Relaxed surfaces of Pd4In3Cu3Ni2 (P-1)

Miller indices refer to the conventional cell with roughly a = 5.4 Å, b = 5.5 Å, c = 6.7 Å, alpha = 86.0°, beta = 87.2°, gamma = 62.4°. A slab's termination, or an adsorbate's site, needn't be the most stable one. Unless it was free, the lattice is the bulk crystal's, which may come from another functional.

A (001) slab (6 Cu, 6 In, 4 Ni and 8 Pd atoms), relaxed in r2SCAN with the first 8 atoms held:
24
Lattice="5.3832 0 0 2.5154 4.8369 0 0 0 25.5141" pbc="T T F"
Pd 0.34 0.367 11.657
In 3.032 0.367 11.657
Cu 1.598 2.785 11.657
Pd 4.289 2.785 11.657
Pd 1.803 1.3 13.923
Cu 4.465 1.307 13.908
In 3.063 3.69 13.926
Ni 5.746 3.721 13.857
In 2.639 3.353 7.037
Pd 1.423 0.918 7.293
Cu 4.047 0.982 7.301
Ni 5.299 3.43 7.368
Ni 2.836 1.875 9.423
In 5.518 1.868 9.415
Cu 4.082 4.244 9.416
Pd 6.789 4.259 9.39
In 5.863 2.24 16.054
Cu 4.469 4.641 16.081
Pd 7.1 4.646 16.079
Ni 3.177 2.187 16.151
Cu 2.004 3.126 18.216
Pd 4.632 3.149 18.236
Pd 0.738 0.715 18.266
In 3.414 0.715 18.515

A (001) slab (6 Cu, 6 In, 4 Ni and 8 Pd atoms), relaxed in r2SCAN:
24
Lattice="5.3832 0 0 2.5154 4.8369 0 0 0 25.5656" pbc="T T F"
In 5.415 1.811 6.973
Cu 4.01 4.247 7.238
Pd 6.71 4.188 7.266
Ni 2.708 1.879 7.422
Pd 0.354 0.399 9.408
Pd 4.288 2.78 9.414
In 3.037 0.345 9.48
Cu 1.57 2.783 9.489
Pd 1.807 1.295 11.732
Cu 4.478 1.323 11.671
In 3.061 3.699 11.674
Ni 5.735 3.707 11.668
Pd 7.111 4.642 13.833
Ni 3.184 2.23 13.898
In 5.858 2.237 13.891
Cu 4.44 4.613 13.895
In 3.366 0.755 16.085
Cu 1.966 3.154 16.077
Pd 0.666 0.701 16.157
Pd 4.63 3.157 16.151
Ni 6.21 4.057 18.143
Pd 2.209 1.748 18.299
Cu 4.908 1.69 18.328
In 3.504 4.125 18.593

A (20-1) slab (15 Cu, 15 In, 10 Ni and 20 Pd atoms), relaxed in r2SCAN:
60
Lattice="5.4519 0 0 -2.004 14.293 0 0 0 23.3372" pbc="T T F"
In 1.762 7.085 6.996
In -0.736 11.784 7.007
In 4.248 2.42 7.074
Pd -1.991 14.21 7.211
Pd 1.54 2.454 7.328
Cu 0.257 4.71 7.327
Pd -0.938 7.116 7.259
Cu 3.245 9.46 7.27
Pd 1.956 11.834 7.27
Cu 0.745 14.19 7.298
Ni 2.95 4.714 7.412
Ni 0.489 9.4 7.428
In 1.238 0.833 9.42
Pd 3.975 0.864 9.404
Pd 2.935 7.972 9.411
Pd -0.985 10.418 9.439
Cu 3.212 12.729 9.416
Ni 0.44 12.754 9.383
Ni 0.014 3.205 9.471
Cu 2.791 3.238 9.469
Pd 1.483 5.572 9.463
In 4.242 5.579 9.469
Cu 0.243 7.954 9.468
In 1.726 10.414 9.485
Cu 0.244 11.23 11.642
In 1.724 13.548 11.612
Pd -1.028 13.553 11.623
Pd 2.484 1.684 11.669
Cu 5.21 1.684 11.669
In 1.24 4.113 11.725
Pd 3.992 4.109 11.714
Cu 2.719 6.431 11.695
Ni -0.016 6.463 11.67
Pd 1.482 8.831 11.669
In 4.208 8.831 11.669
Ni 2.98 11.199 11.667
Cu 2.176 0.131 13.868
Ni 4.954 0.164 13.866
Pd 0.993 2.505 13.934
In 3.729 2.536 13.917
Cu -0.248 4.933 13.921
In 1.238 7.248 13.852
Pd 3.949 7.244 13.898
Pd 0.029 9.69 13.926
Cu 2.72 9.708 13.869
In -1.279 12.083 13.868
Pd 1.481 12.089 13.874
Ni 2.523 4.908 13.955
Ni 2.475 8.262 15.909
Ni 0.014 12.948 15.926
Pd 3.427 0.915 16.009
Cu 2.218 3.472 16.039
Cu 2.706 12.951 16.01
Pd 4.955 3.452 16.126
Pd 1.008 5.828 16.068
Cu -0.281 8.202 16.067
Pd 3.902 10.546 16.078
In 0.72 0.949 16.264
In 3.7 5.877 16.33
In 1.201 10.577 16.341

A (221) slab (15 Cu, 15 In, 10 Ni and 20 Pd atoms), relaxed in r2SCAN:
60
Lattice="5.6232 0 0 -2.5938 13.8694 0 0 0 23.3507" pbc="T T F"
In 1.346 9.466 6.992
In 1.262 0.161 7.057
In 4.063 4.903 7.058
Pd -0.187 2.527 7.231
Cu 3.975 0.183 7.319
Pd 2.683 2.5 7.291
Cu 1.266 4.902 7.33
Pd -0.036 7.144 7.342
Cu -1.46 9.438 7.27
Pd 2.836 11.762 7.252
Ni -0.081 11.712 7.393
Ni 2.664 7.197 7.46
Pd 5.454 0.742 9.438
Ni 2.6 0.786 9.425
In 1.227 3.087 9.435
Cu 4.06 3.104 9.436
Ni -0.144 5.362 9.439
Pd 2.696 5.41 9.44
Pd -0.054 9.998 9.446
Pd 2.728 9.969 9.421
In 1.375 12.346 9.436
Cu -1.42 12.359 9.435
Cu 1.294 7.695 9.519
In 4.174 7.67 9.526
Ni 2.754 12.898 11.634
Pd -0.067 12.952 11.612
In 4.02 1.337 11.664
Cu 1.161 1.351 11.655
Pd -0.198 3.678 11.675
Pd 2.613 3.678 11.675
In 1.206 6.019 11.687
Cu 4.066 6.004 11.695
Ni -0.121 8.326 11.717
Pd 2.7 8.272 11.739
In -1.495 10.612 11.675
Cu 1.316 10.612 11.675
Cu 1.338 13.53 13.831
In -1.541 13.555 13.825
Pd 2.53 1.945 13.91
Ni -0.252 1.994 13.912
Cu 1.167 4.252 13.915
In 3.999 4.268 13.916
Pd -0.228 6.613 13.913
Ni 2.627 6.57 13.926
Cu -1.571 8.866 13.916
In 1.257 8.878 13.915
Pd 2.687 11.226 13.905
Pd -0.095 11.256 13.93
Ni 2.563 0.158 15.89
Pd 5.262 0.212 16.009
Cu 3.961 2.453 16.021
Cu 1.251 7.172 16.031
Ni 2.713 9.512 15.958
Pd -0.21 4.828 16.12
Pd 2.544 4.855 16.06
Pd -0.204 9.463 16.099
Cu -1.531 11.787 16.08
In 1.164 2.452 16.293
In 3.965 7.194 16.293
In 1.287 11.759 16.358

A (02-1) slab (15 Cu, 15 In, 10 Ni and 20 Pd atoms), relaxed in r2SCAN:
60
Lattice="5.3832 0 0 2.1879 14.4881 0 0 0 23.3441" pbc="T T F"
In 5.27 1.48 7.047
In 2.416 6.314 7.032
In 4.945 11.151 7.01
Pd 5.126 6.296 7.248
Pd 6.186 13.593 7.25
Cu 3.895 3.811 7.337
Pd 1.17 3.855 7.312
Pd 3.58 8.803 7.305
Cu 6.374 8.755 7.309
Cu 3.506 13.569 7.265
Ni 2.6 1.389 7.398
Ni 2.27 11.112 7.419
Cu 0.936 5.4 9.436
Pd 3.6 5.399 9.417
Ni 2.152 7.76 9.398
Pd 6.149 10.195 9.449
Pd 4.697 12.615 9.42
Pd 1.053 0.604 9.452
Cu 3.815 0.586 9.454
In 2.407 2.94 9.457
Ni 5.085 2.966 9.456
In 4.84 7.828 9.458
Cu 3.46 10.202 9.481
In 2.004 12.656 9.467
Cu 3.425 6.9 11.648
In 2.032 9.257 11.642
Cu 0.926 2.009 11.696
Pd 3.653 2.001 11.686
Pd 2.175 4.455 11.672
In 4.867 4.455 11.672
Pd 6.081 6.908 11.658
Ni 4.713 9.296 11.676
Pd 3.269 11.699 11.672
Cu 5.961 11.699 11.672
In 4.507 14.14 11.702
Ni 7.209 14.101 11.668
Ni 2.199 1.15 13.946
In 4.894 1.082 13.886
Pd 0.751 3.51 13.927
Cu 3.415 3.509 13.908
Ni 4.65 5.944 13.889
In 1.944 5.969 13.887
Pd 3.298 8.305 13.892
Cu 5.919 8.323 13.89
In 4.535 10.741 13.877
Pd 1.842 10.783 13.924
Cu 3.079 13.196 13.864
Pd 5.774 13.203 13.895
Ni 1.751 7.52 15.946
Ni 4.269 12.285 15.925
Pd 0.771 0.106 16.039
Cu 3.361 0.155 16.035
Pd 3.181 5.054 16.032
Cu 5.84 5.098 16.007
Pd 4.608 2.614 16.096
Cu 3.032 9.829 16.079
Pd 5.736 9.805 16.094
In 1.935 2.595 16.312
In 4.465 7.429 16.298
In 6.977 12.246 16.334
